Relaxed structures from a DFT study of interstitial N at the Σ3 (111)[1-10] symmetric tilt grain boundary in fluorite NiSi2

They can include metastable forms and reference structures, such as a clean host or a free molecule. Learned potentials proposed many of the starting structures, and made any amorphous part.

A periodic cell (NNi70Si140), relaxed in r2SCAN with the first 14 atoms held:
211
Lattice="9.5214 -3.2983 0 7.6171 6.5966 0 0 0 32.7343" pbc="T T T"
Si 1.904 0 1.201
Si 5.713 0 1.201
Si 9.521 0 1.201
Si 3.809 3.298 1.201
Si 7.617 3.298 1.201
Si 11.426 3.298 1.201
Si 15.234 3.298 1.201
Si 1.904 0 31.534
Si 5.713 0 31.534
Si 9.521 0 31.534
Si 3.809 3.298 31.534
Si 7.617 3.298 31.534
Si 11.426 3.298 31.534
Si 15.234 3.298 31.534
Ni 3.81 -1.095 2.075
Ni 7.617 -1.096 2.076
Ni 11.424 -1.095 2.073
Ni 5.712 2.203 2.074
Ni 9.52 2.203 2.075
Ni 13.329 2.203 2.076
Ni 7.617 5.503 2.079
Si 7.616 1.106 2.649
Si 5.713 4.405 2.65
Si 9.522 4.404 2.647
Si 9.521 -2.191 2.655
Si 3.808 1.106 2.651
Si 11.425 1.106 2.65
Si 13.33 4.404 2.653
Si 3.81 -1.078 4.303
Si 7.614 -1.079 4.304
Si 11.423 -1.077 4.301
Si 5.71 2.221 4.301
Si 9.518 2.22 4.303
Si 13.328 2.219 4.304
Si 7.618 5.525 4.307
Ni 9.52 -2.167 5.112
Ni 3.806 1.125 5.097
Ni 7.611 1.121 5.1
Ni 11.423 1.122 5.099
Ni 5.714 4.423 5.097
Ni 9.523 4.423 5.097
Ni 13.33 4.419 5.106
Si 1.903 0.026 5.819
Si 5.707 0.025 5.821
Si 9.518 0.033 5.83
Si 13.329 0.028 5.816
Si 7.619 3.324 5.816
Si 11.424 3.322 5.823
Si 15.235 3.323 5.826
Si 9.519 -2.149 7.413
Si 3.803 1.141 7.399
Si 7.607 1.137 7.402
Si 11.422 1.14 7.402
Si 5.717 4.436 7.399
Si 9.524 4.436 7.4
Si 13.33 4.431 7.408
Ni 1.901 0.042 8.163
Ni 5.698 0.037 8.169
Ni 13.333 0.047 8.161
Ni 9.513 0.062 8.188
Ni 7.624 3.336 8.157
Ni 11.426 3.335 8.171
Ni 15.242 3.335 8.176
Si 3.797 -1.064 8.941
Si 7.609 -1.054 8.926
Si 11.425 -1.051 8.913
Si 5.719 2.245 8.917
Si 13.333 2.244 8.937
Si 7.626 5.531 8.939
Si 9.522 2.26 8.969
Si 1.9 0.055 10.505
Si 5.699 0.05 10.507
Si 9.507 0.083 10.531
Si 13.332 0.061 10.502
Si 7.624 3.349 10.506
Si 11.428 3.349 10.518
Si 15.239 3.347 10.514
Ni 7.595 -1.04 11.225
Ni 11.418 -1.032 11.207
Ni 5.723 2.259 11.215
Ni 13.339 2.255 11.248
Ni 7.631 5.534 11.249
Ni 3.786 -1.06 11.252
Ni 9.522 2.293 11.306
Si 9.505 -2.134 11.974
Si 3.817 1.167 11.975
Si 7.612 1.156 12.045
Si 11.432 1.173 12.04
Si 5.713 4.447 12.044
Si 13.328 4.453 12.046
Si 9.518 4.467 12.155
Si 3.832 -1.036 13.642
Si 11.421 -0.942 13.606
Si 7.588 5.564 13.638
Si 7.59 -1.021 13.674
Si 5.726 2.271 13.661
Si 13.34 2.263 13.705
Si 9.515 2.294 13.769
Ni 9.508 -2.107 14.191
Ni 3.814 1.19 14.191
Ni 7.612 1.16 14.277
Ni 11.428 1.185 14.282
Ni 5.72 4.456 14.284
Ni 13.323 4.462 14.284
Ni 9.514 4.494 14.473
Si 1.901 0.222 14.845
Si 9.519 0.043 15.154
Si 13.332 0.046 15.16
Si 5.7 0.078 15.159
Si 7.569 3.314 15.2
Si 11.467 3.328 15.199
Si 15.246 3.374 15.156
N 9.51 5.808 16.162
Si 5.693 -0.104 17.564
Si 9.525 -0.123 17.563
Si 3.804 3.178 17.569
Si 7.612 3.168 17.609
Si 11.431 3.175 17.607
Si 15.255 3.202 17.566
Si 1.904 -0.22 17.74
Ni 9.54 -2.319 18.476
Ni 3.794 0.972 18.473
Ni 7.605 0.962 18.458
Ni 11.434 0.977 18.459
Ni 5.704 4.284 18.452
Ni 13.34 4.288 18.453
Ni 9.52 4.197 18.567
Si 7.62 -1.225 19.044
Si 5.705 2.079 19.035
Si 13.332 2.087 19.033
Si 3.819 -1.24 19.072
Si 11.43 -1.202 19.053
Si 9.518 2.014 19.065
Si 7.606 5.359 19.072
Si 9.526 -2.289 20.705
Si 3.805 1.008 20.702
Si 7.616 0.997 20.693
Si 11.429 1 20.693
Si 5.706 4.303 20.689
Si 13.339 4.303 20.689
Si 9.523 4.292 20.768
Ni 3.813 -1.193 21.5
Ni 7.618 -1.195 21.499
Ni 11.427 -1.187 21.51
Ni 5.712 2.108 21.487
Ni 9.522 2.091 21.511
Ni 13.329 2.109 21.487
Ni 7.614 5.404 21.499
Si 1.905 -0.085 22.221
Si 5.716 -0.088 22.219
Si 9.522 -0.098 22.23
Si 3.81 3.212 22.217
Si 7.614 3.202 22.225
Si 11.429 3.203 22.225
Si 15.232 3.206 22.221
Si 3.812 -1.17 23.806
Si 7.617 -1.171 23.803
Si 11.425 -1.169 23.81
Si 5.713 2.128 23.797
Si 9.521 2.122 23.811
Si 13.33 2.128 23.797
Si 7.614 5.426 23.805
Ni 1.903 -0.071 24.565
Ni 5.714 -0.066 24.566
Ni 9.518 -0.072 24.576
Ni 3.81 3.233 24.565
Ni 7.615 3.228 24.569
Ni 11.426 3.229 24.568
Ni 15.23 3.229 24.567
Si 9.518 -2.268 25.334
Si 3.807 1.035 25.33
Si 7.615 1.033 25.336
Si 11.424 1.033 25.332
Si 5.711 4.332 25.334
Si 9.519 4.331 25.333
Si 13.327 4.333 25.333
Si 1.901 -0.046 26.914
Si 5.71 -0.044 26.915
Si 9.517 -0.046 26.92
Si 3.807 3.254 26.914
Si 7.613 3.254 26.916
Si 11.423 3.253 26.915
Si 15.23 3.254 26.916
Ni 9.519 -2.243 27.636
Ni 3.805 1.057 27.632
Ni 7.614 1.058 27.639
Ni 11.424 1.056 27.634
Ni 5.71 4.356 27.638
Ni 9.519 4.355 27.636
Ni 13.326 4.357 27.636
Si 3.805 -1.137 28.433
Si 7.614 -1.139 28.434
Si 11.423 -1.139 28.433
Si 5.709 2.16 28.433
Si 9.519 2.159 28.433
Si 13.327 2.16 28.433
Si 7.615 5.458 28.435
Si 9.521 -2.203 30.087
Si 3.808 1.096 30.084
Si 7.616 1.096 30.088
Si 11.425 1.096 30.085
Si 5.712 4.394 30.087
Si 9.521 4.394 30.085
Si 13.329 4.394 30.086
Ni 3.808 -1.101 30.66
Ni 7.617 -1.102 30.661
Ni 11.425 -1.101 30.661
Ni 5.712 2.196 30.66
Ni 9.521 2.197 30.66
Ni 13.329 2.197 30.66
Ni 7.617 5.495 30.662

A periodic cell (NNi70Si140), relaxed in r2SCAN with the first 14 atoms held:
211
Lattice="9.5214 -3.2983 0 7.6171 6.5966 0 0 0 32.7343" pbc="T T T"
Si 1.904 0 1.201
Si 5.713 0 1.201
Si 9.521 0 1.201
Si 3.809 3.298 1.201
Si 7.617 3.298 1.201
Si 11.426 3.298 1.201
Si 15.234 3.298 1.201
Si 1.904 0 31.534
Si 5.713 0 31.534
Si 9.521 0 31.534
Si 3.809 3.298 31.534
Si 7.617 3.298 31.534
Si 11.426 3.298 31.534
Si 15.234 3.298 31.534
Ni 3.808 -1.098 2.071
Ni 7.617 -1.098 2.072
Ni 11.425 -1.098 2.072
Ni 5.712 2.201 2.072
Ni 9.522 2.201 2.07
Ni 13.33 2.2 2.072
Ni 7.617 5.498 2.071
Si 9.521 -2.198 2.647
Si 3.808 1.101 2.647
Si 7.617 1.102 2.643
Si 11.426 1.102 2.645
Si 5.713 4.4 2.647
Si 9.522 4.4 2.648
Si 13.33 4.4 2.647
Si 3.806 -1.103 4.298
Si 7.615 -1.105 4.298
Si 11.422 -1.106 4.299
Si 5.71 2.195 4.299
Si 9.52 2.195 4.297
Si 13.328 2.194 4.299
Si 7.616 5.492 4.297
Ni 9.519 -2.206 5.095
Ni 3.806 1.095 5.095
Ni 7.615 1.096 5.09
Ni 11.424 1.094 5.093
Ni 5.712 4.395 5.096
Ni 9.521 4.394 5.095
Ni 13.327 4.394 5.095
Si 1.902 -0.006 5.815
Si 5.711 -0.004 5.812
Si 9.518 -0.006 5.81
Si 3.807 3.295 5.814
Si 7.616 3.294 5.813
Si 11.424 3.292 5.815
Si 15.23 3.294 5.816
Si 9.517 -2.21 7.395
Si 3.806 1.093 7.396
Si 7.615 1.091 7.392
Si 11.422 1.09 7.394
Si 5.711 4.39 7.396
Si 9.52 4.388 7.395
Si 13.326 4.39 7.396
Ni 1.903 -0.009 8.161
Ni 5.713 -0.006 8.158
Ni 9.516 -0.012 8.154
Ni 3.807 3.292 8.16
Ni 7.618 3.289 8.16
Ni 11.426 3.286 8.162
Ni 15.228 3.29 8.164
Si 3.811 -1.109 8.917
Si 7.615 -1.107 8.926
Si 11.423 -1.107 8.918
Si 5.713 2.192 8.922
Si 9.521 2.186 8.92
Si 13.328 2.189 8.932
Si 7.615 5.489 8.919
Si 1.903 -0.015 10.5
Si 5.715 -0.008 10.5
Si 9.515 -0.013 10.496
Si 3.808 3.293 10.501
Si 7.617 3.285 10.502
Si 11.427 3.284 10.505
Si 15.225 3.285 10.506
Ni 3.813 -1.112 11.221
Ni 7.61 -1.11 11.234
Ni 11.422 -1.109 11.221
Ni 5.713 2.193 11.226
Ni 9.522 2.175 11.222
Ni 13.325 2.184 11.244
Ni 7.61 5.486 11.224
Si 9.514 -2.206 11.991
Si 3.813 1.092 11.983
Si 7.614 1.091 12.036
Si 11.422 1.092 12.041
Si 5.705 4.385 12.038
Si 9.521 4.376 11.989
Si 13.332 4.379 12.039
Si 3.843 -1.14 13.645
Si 11.423 -1.091 13.627
Si 7.573 5.464 13.648
Si 7.585 -1.098 13.685
Si 5.733 2.2 13.678
Si 9.517 2.166 13.676
Si 13.321 2.176 13.706
Ni 9.487 -2.198 14.212
Ni 3.834 1.089 14.201
Ni 9.515 4.369 14.21
Ni 7.612 1.093 14.272
Ni 11.418 1.083 14.281
Ni 5.704 4.38 14.277
Ni 13.329 4.372 14.279
Si 1.904 -0.033 14.828
Si 5.711 -0.007 15.156
Si 9.506 -0.012 15.153
Si 3.811 3.272 15.152
Si 7.63 3.294 15.161
Si 11.404 3.291 15.159
Si 15.228 3.287 15.155
N 1.851 0.526 16.367
Si 5.713 -0.007 17.58
Si 9.509 -0.013 17.582
Si 3.814 3.27 17.584
Si 7.632 3.293 17.575
Si 11.407 3.291 17.577
Si 15.231 3.287 17.579
Si 1.911 -0.03 17.907
Ni 9.491 -2.198 18.523
Ni 3.839 1.09 18.539
Ni 7.615 1.092 18.464
Ni 11.421 1.083 18.454
Ni 5.707 4.381 18.458
Ni 9.518 4.37 18.525
Ni 13.333 4.372 18.457
Si 7.589 -1.098 19.05
Si 13.325 2.177 19.029
Si 3.848 -1.14 19.09
Si 11.427 -1.09 19.108
Si 5.737 2.201 19.059
Si 9.521 2.166 19.059
Si 7.577 5.465 19.087
Si 9.518 -2.205 20.744
Si 7.619 1.092 20.699
Si 11.426 1.093 20.693
Si 5.709 4.386 20.697
Si 9.525 4.377 20.746
Si 13.336 4.38 20.697
Si 3.819 1.093 20.754
Ni 3.818 -1.111 21.515
Ni 7.614 -1.109 21.501
Ni 11.426 -1.108 21.515
Ni 5.719 2.195 21.511
Ni 9.526 2.177 21.512
Ni 13.329 2.185 21.491
Ni 7.615 5.488 21.511
Si 1.907 -0.014 22.235
Si 5.719 -0.007 22.235
Si 9.519 -0.012 22.239
Si 3.812 3.294 22.234
Si 7.622 3.287 22.233
Si 11.431 3.284 22.23
Si 15.229 3.286 22.229
Si 3.813 -1.109 23.819
Si 7.617 -1.107 23.809
Si 11.425 -1.106 23.818
Si 5.716 2.193 23.815
Si 9.523 2.186 23.815
Si 13.33 2.189 23.803
Si 7.617 5.488 23.816
Ni 1.905 -0.009 24.575
Ni 5.715 -0.006 24.577
Ni 9.518 -0.011 24.582
Ni 3.809 3.293 24.576
Ni 7.62 3.289 24.576
Ni 11.428 3.286 24.573
Ni 15.23 3.29 24.571
Si 9.518 -2.21 25.34
Si 3.808 1.093 25.339
Si 7.616 1.092 25.343
Si 11.424 1.09 25.341
Si 5.713 4.39 25.339
Si 9.522 4.388 25.34
Si 13.328 4.39 25.34
Si 1.902 -0.006 26.921
Si 5.711 -0.005 26.923
Si 9.518 -0.007 26.925
Si 3.807 3.294 26.922
Si 7.616 3.293 26.923
Si 11.424 3.291 26.92
Si 15.23 3.293 26.919
Ni 9.518 -2.207 27.64
Ni 3.806 1.094 27.64
Ni 7.615 1.095 27.645
Ni 11.424 1.093 27.643
Ni 5.712 4.394 27.641
Ni 9.521 4.393 27.641
Ni 13.327 4.392 27.641
Si 3.807 -1.104 28.437
Si 7.614 -1.106 28.437
Si 11.422 -1.106 28.436
Si 5.71 2.194 28.437
Si 9.52 2.194 28.439
Si 13.328 2.194 28.437
Si 7.616 5.491 28.438
Si 9.521 -2.198 30.088
Si 3.808 1.101 30.089
Si 7.617 1.101 30.092
Si 11.425 1.102 30.09
Si 5.713 4.399 30.089
Si 9.522 4.399 30.088
Si 13.33 4.399 30.088
Ni 3.809 -1.098 30.664
Ni 7.617 -1.099 30.663
Ni 11.425 -1.098 30.663
Ni 5.712 2.2 30.663
Ni 9.521 2.201 30.664
Ni 13.33 2.2 30.663
Ni 7.617 5.498 30.664

A periodic cell (NNi70Si140), relaxed in r2SCAN with the first 14 atoms held:
211
Lattice="9.5214 -3.2983 0 7.6171 6.5966 0 0 0 32.7343" pbc="T T T"
Si 1.904 0 1.201
Si 5.713 0 1.201
Si 9.521 0 1.201
Si 3.809 3.298 1.201
Si 7.617 3.298 1.201
Si 11.426 3.298 1.201
Si 15.234 3.298 1.201
Si 1.904 0 31.534
Si 5.713 0 31.534
Si 9.521 0 31.534
Si 3.809 3.298 31.534
Si 7.617 3.298 31.534
Si 11.426 3.298 31.534
Si 15.234 3.298 31.534
Ni 3.807 -1.098 2.076
Ni 7.617 -1.099 2.078
Ni 11.424 -1.097 2.078
Ni 5.711 2.199 2.077
Ni 9.52 2.2 2.077
Ni 13.329 2.199 2.075
Ni 7.615 5.497 2.078
Si 9.521 -2.198 2.654
Si 3.806 1.101 2.654
Si 7.616 1.1 2.653
Si 11.425 1.101 2.654
Si 5.711 4.398 2.652
Si 9.52 4.399 2.653
Si 13.328 4.399 2.65
Si 3.801 -1.104 4.305
Si 7.613 -1.109 4.307
Si 11.418 -1.104 4.307
Si 5.708 2.189 4.306
Si 9.515 2.192 4.306
Si 13.324 2.19 4.304
Si 7.611 5.487 4.306
Ni 9.518 -2.21 5.109
Ni 3.8 1.094 5.105
Ni 7.613 1.089 5.106
Ni 11.419 1.096 5.109
Ni 5.705 4.387 5.104
Ni 9.517 4.391 5.105
Ni 13.322 4.39 5.099
Si 1.9 -0.01 5.832
Si 5.704 -0.009 5.822
Si 9.518 -0.01 5.826
Si 3.8 3.291 5.83
Si 7.611 3.29 5.822
Si 11.42 3.293 5.832
Si 15.225 3.289 5.821
Si 9.516 -2.218 7.411
Si 3.797 1.091 7.407
Si 7.613 1.084 7.408
Si 11.416 1.091 7.412
Si 5.701 4.382 7.407
Si 9.513 4.384 7.408
Si 13.319 4.386 7.403
Ni 1.903 -0.019 8.185
Ni 5.701 -0.012 8.164
Ni 9.52 -0.021 8.175
Ni 13.315 -0.009 8.182
Ni 7.609 3.284 8.168
Ni 11.419 3.291 8.187
Ni 15.22 3.283 8.165
Si 7.605 -1.115 8.927
Si 5.7 2.184 8.932
Si 9.512 2.18 8.932
Si 7.603 5.483 8.932
Si 3.807 -1.11 8.958
Si 11.419 -1.119 8.952
Si 13.32 2.187 8.954
Si 1.889 -0.026 10.529
Si 5.694 -0.019 10.508
Si 9.509 -0.034 10.518
Si 13.305 -0.013 10.527
Si 7.588 3.27 10.508
Si 11.407 3.276 10.531
Si 15.209 3.273 10.511
Ni 7.593 -1.129 11.222
Ni 5.682 2.179 11.232
Ni 9.495 2.165 11.232
Ni 7.586 5.472 11.234
Ni 3.801 -1.118 11.284
Ni 11.414 -1.133 11.267
Ni 13.31 2.187 11.271
Si 9.494 -2.224 12.038
Si 7.589 1.071 12.025
Si 11.402 1.073 12.045
Si 5.691 4.374 12.046
Si 9.469 4.354 12.016
Si 3.793 1.08 12.079
Si 13.319 4.375 12.079
Si 3.67 -1.201 13.639
Si 7.607 -1.146 13.649
Si 11.398 -1.155 13.716
Si 9.493 2.141 13.674
Si 5.682 2.208 13.66
Si 13.288 2.168 13.72
Si 7.572 5.463 13.677
Ni 9.474 -2.232 14.266
Ni 11.393 1.031 14.271
Ni 3.762 1.081 14.336
Ni 7.588 1.071 14.261
Ni 9.469 4.342 14.261
Ni 13.301 4.332 14.334
Ni 5.678 4.382 14.279
N 4.634 -0.641 14.954
Si 1.774 -0.037 15.158
Si 9.493 -0.035 15.164
Si 13.303 -0.012 15.171
Si 11.344 3.172 15.159
Si 7.583 3.273 15.164
Si 15.222 3.257 15.171
Si 6.014 0.169 15.469
Si 1.932 0.005 17.561
Si 9.546 0.012 17.578
Si 3.835 3.299 17.572
Si 7.647 3.299 17.578
Si 11.453 3.304 17.561
Si 15.256 3.305 17.573
Si 5.773 0.024 17.761
Ni 9.548 -2.197 18.449
Ni 5.736 4.403 18.45
Ni 9.549 4.405 18.445
Ni 3.836 1.104 18.461
Ni 7.677 1.122 18.516
Ni 11.46 1.103 18.451
Ni 13.356 4.402 18.462
Si 3.822 -1.102 19.045
Si 11.449 -1.095 19.03
Si 13.357 2.202 19.037
Si 7.644 5.5 19.026
Si 7.662 -1.1 19.064
Si 5.746 2.221 19.064
Si 9.575 2.217 19.053
Si 9.549 -2.195 20.684
Si 3.829 1.11 20.694
Si 7.656 1.115 20.732
Si 11.453 1.108 20.684
Si 5.738 4.41 20.685
Si 9.547 4.405 20.681
Si 13.354 4.401 20.695
Ni 3.833 -1.091 21.485
Ni 7.642 -1.093 21.491
Ni 11.447 -1.091 21.485
Ni 5.736 2.208 21.49
Ni 9.559 2.215 21.502
Ni 13.356 2.205 21.489
Ni 7.642 5.503 21.482
Si 1.928 0.007 22.21
Si 5.736 0.007 22.216
Si 9.549 0.009 22.216
Si 3.83 3.306 22.212
Si 7.644 3.308 22.216
Si 11.457 3.31 22.219
Si 15.261 3.304 22.213
Si 3.827 -1.092 23.794
Si 7.635 -1.094 23.797
Si 11.443 -1.093 23.793
Si 5.73 2.206 23.797
Si 9.545 2.209 23.803
Si 13.349 2.206 23.795
Si 7.635 5.503 23.791
Ni 1.92 0.006 24.557
Ni 5.729 0.007 24.561
Ni 9.538 0.007 24.561
Ni 3.823 3.305 24.559
Ni 7.634 3.305 24.561
Ni 11.447 3.308 24.566
Ni 15.252 3.303 24.559
Si 9.537 -2.193 25.326
Si 3.822 1.105 25.326
Si 7.632 1.106 25.327
Si 11.44 1.106 25.327
Si 5.727 4.403 25.326
Si 9.537 4.404 25.327
Si 13.348 4.404 25.329
Si 1.911 0.003 26.908
Si 5.721 0.003 26.909
Si 9.529 0.004 26.909
Si 3.816 3.301 26.909
Si 7.625 3.302 26.91
Si 11.435 3.303 26.913
Si 15.242 3.301 26.909
Ni 9.529 -2.195 27.63
Ni 3.815 1.102 27.63
Ni 7.625 1.103 27.631
Ni 11.433 1.103 27.631
Ni 5.719 4.401 27.63
Ni 9.529 4.402 27.63
Ni 13.34 4.402 27.633
Si 3.815 -1.097 28.429
Si 7.625 -1.096 28.43
Si 11.432 -1.097 28.43
Si 5.718 2.201 28.429
Si 9.528 2.202 28.429
Si 13.336 2.201 28.43
Si 7.623 5.5 28.429
Si 9.523 -2.196 30.082
Si 3.81 1.102 30.082
Si 7.619 1.102 30.082
Si 11.427 1.102 30.083
Si 5.714 4.401 30.083
Si 9.523 4.401 30.083
Si 13.332 4.401 30.083
Ni 3.809 -1.097 30.657
Ni 7.618 -1.097 30.658
Ni 11.426 -1.097 30.658
Ni 5.713 2.201 30.657
Ni 9.522 2.201 30.658
Ni 13.331 2.201 30.658
Ni 7.618 5.499 30.657

A periodic cell (NNi70Si140), relaxed in r2SCAN with the first 14 atoms held:
211
Lattice="9.5214 -3.2983 0 7.6171 6.5966 0 0 0 32.7343" pbc="T T T"
Si 1.904 0 1.201
Si 5.713 0 1.201
Si 9.521 0 1.201
Si 3.809 3.298 1.201
Si 7.617 3.298 1.201
Si 11.426 3.298 1.201
Si 15.234 3.298 1.201
Si 1.904 0 31.534
Si 5.713 0 31.534
Si 9.521 0 31.534
Si 3.809 3.298 31.534
Si 7.617 3.298 31.534
Si 11.426 3.298 31.534
Si 15.234 3.298 31.534
Ni 3.808 -1.095 2.072
Ni 7.616 -1.1 2.071
Ni 11.426 -1.095 2.08
Ni 5.715 2.2 2.069
Ni 9.523 2.2 2.079
Ni 13.328 2.202 2.08
Ni 7.62 5.499 2.083
Si 9.522 -2.195 2.649
Si 3.811 1.103 2.648
Si 7.618 1.1 2.647
Si 5.713 4.4 2.644
Si 11.426 1.102 2.662
Si 9.525 4.399 2.652
Si 13.328 4.402 2.654
Si 3.81 -1.095 4.301
Si 7.623 -1.108 4.301
Si 11.436 -1.094 4.309
Si 5.726 2.199 4.298
Si 9.532 2.194 4.309
Si 13.33 2.204 4.309
Si 7.629 5.496 4.312
Ni 9.533 -2.196 5.101
Ni 3.828 1.107 5.095
Ni 7.627 1.086 5.088
Ni 11.434 1.102 5.121
Ni 5.718 4.399 5.088
Ni 9.535 4.392 5.109
Ni 13.325 4.407 5.103
Si 1.924 0.004 5.809
Si 5.723 0.004 5.835
Si 9.529 -0.001 5.832
Si 3.821 3.301 5.828
Si 7.622 3.288 5.803
Si 11.435 3.298 5.847
Si 15.235 3.302 5.805
Si 9.535 -2.201 7.406
Si 3.837 1.107 7.402
Si 7.632 1.082 7.397
Si 11.438 1.098 7.427
Si 5.722 4.398 7.395
Si 9.541 4.389 7.414
Si 13.324 4.41 7.41
Ni 1.941 0.007 8.139
Ni 7.622 3.276 8.122
Ni 15.224 3.305 8.127
Ni 5.73 0.011 8.202
Ni 9.532 -0.008 8.19
Ni 3.83 3.3 8.175
Ni 11.441 3.288 8.214
Si 11.445 -1.104 8.937
Si 7.63 5.494 8.868
Si 3.827 -1.099 8.951
Si 7.63 -1.115 8.955
Si 5.731 2.213 8.981
Si 9.514 2.198 8.952
Si 13.358 2.196 8.982
Si 1.984 0.023 10.5
Si 9.548 -0.009 10.542
Si 3.829 3.308 10.513
Si 7.634 3.3 10.477
Si 15.257 3.306 10.481
Si 5.751 0.021 10.555
Si 11.449 3.292 10.57
Ni 7.733 5.552 11.075
Ni 11.474 -1.074 11.237
Ni 3.878 -1.103 11.252
Ni 7.647 -1.091 11.257
Ni 5.712 2.229 11.313
Ni 9.525 2.194 11.252
Ni 13.367 2.182 11.315
Si 9.566 -2.193 12.04
Si 9.563 4.414 12.046
Si 3.813 1.079 12.064
Si 7.621 1.107 12.064
Si 11.419 1.104 12.062
Si 13.374 4.387 12.063
Si 5.445 4.234 12.403
N 6.882 5.049 12.67
Si 3.767 -1.161 13.699
Si 11.353 -1.151 13.665
Si 7.586 -1.132 13.69
Si 9.461 2.161 13.694
Si 5.628 2.144 13.837
Si 13.256 2.144 13.834
Si 7.502 5.414 14.213
Ni 9.476 -2.217 14.322
Ni 3.727 1.026 14.297
Ni 11.34 1.048 14.294
Ni 7.555 1.061 14.297
Ni 9.497 4.341 14.323
Ni 13.297 4.358 14.297
Ni 5.494 4.261 14.784
Si 5.662 -0.065 15.186
Si 1.884 -0.028 15.192
Si 9.459 -0.025 15.187
Si 11.374 3.258 15.19
Si 13.078 -0.155 15.255
Si 7.628 3.177 15.268
Si 15.155 3.351 15.266
Si 1.868 -0.036 17.591
Si 5.67 -0.044 17.591
Si 9.471 -0.038 17.586
Si 3.747 3.246 17.612
Si 7.594 3.233 17.623
Si 11.385 3.263 17.589
Si 15.18 3.289 17.621
Ni 5.668 4.356 18.422
Ni 9.48 -2.238 18.468
Ni 3.768 1.061 18.473
Ni 7.572 1.05 18.485
Ni 11.383 1.059 18.466
Ni 9.48 4.355 18.467
Ni 13.28 4.36 18.483
Si 3.763 -1.137 19.049
Si 5.672 2.157 19.046
Si 9.482 2.153 19.049
Si 13.286 2.159 19.042
Si 7.574 5.455 19.029
Si 7.574 -1.14 19.059
Si 11.379 -1.141 19.059
Si 9.485 -2.229 20.698
Si 3.772 1.07 20.702
Si 7.584 1.067 20.71
Si 11.392 1.064 20.698
Si 5.676 4.365 20.67
Si 9.49 4.366 20.696
Si 13.294 4.37 20.708
Ni 3.772 -1.127 21.497
Ni 7.585 -1.133 21.501
Ni 11.39 -1.131 21.498
Ni 5.679 2.175 21.488
Ni 9.491 2.169 21.493
Ni 13.301 2.164 21.485
Ni 7.577 5.462 21.477
Si 1.866 -0.033 22.215
Si 5.68 -0.026 22.216
Si 9.489 -0.029 22.222
Si 3.777 3.269 22.217
Si 7.585 3.27 22.214
Si 11.398 3.268 22.214
Si 15.202 3.265 22.216
Si 3.781 -1.121 23.801
Si 7.592 -1.123 23.804
Si 11.398 -1.122 23.802
Si 5.687 2.179 23.796
Si 9.496 2.176 23.799
Si 13.306 2.173 23.795
Si 7.587 5.472 23.791
Ni 1.872 -0.024 24.561
Ni 5.686 -0.02 24.56
Ni 9.495 -0.021 24.567
Ni 3.782 3.275 24.564
Ni 7.592 3.276 24.561
Ni 11.402 3.275 24.56
Ni 15.208 3.274 24.563
Si 9.493 -2.221 25.33
Si 3.78 1.076 25.326
Si 7.59 1.079 25.329
Si 11.4 1.078 25.33
Si 5.687 4.375 25.329
Si 9.496 4.375 25.328
Si 13.304 4.377 25.327
Si 1.883 -0.016 26.911
Si 5.693 -0.014 26.91
Si 9.502 -0.014 26.914
Si 13.311 -0.014 26.912
Si 7.598 3.283 26.91
Si 11.407 3.283 26.91
Si 15.215 3.282 26.911
Ni 9.503 -2.213 27.633
Ni 3.789 1.085 27.63
Ni 7.598 1.086 27.633
Ni 11.408 1.086 27.633
Ni 5.695 4.383 27.633
Ni 9.503 4.383 27.631
Ni 13.312 4.384 27.63
Si 3.792 -1.113 28.43
Si 7.599 -1.112 28.43
Si 11.408 -1.113 28.43
Si 5.694 2.185 28.43
Si 9.504 2.186 28.431
Si 13.313 2.186 28.43
Si 7.6 5.483 28.431
Si 9.519 -2.199 30.084
Si 3.806 1.1 30.083
Si 7.615 1.1 30.084
Si 11.423 1.1 30.084
Si 5.71 4.398 30.084
Si 9.519 4.398 30.083
Si 13.327 4.398 30.082
Ni 3.807 -1.099 30.658
Ni 7.615 -1.099 30.658
Ni 11.424 -1.098 30.659
Ni 5.711 2.199 30.658
Ni 9.52 2.199 30.659
Ni 13.329 2.2 30.658
Ni 7.616 5.497 30.659
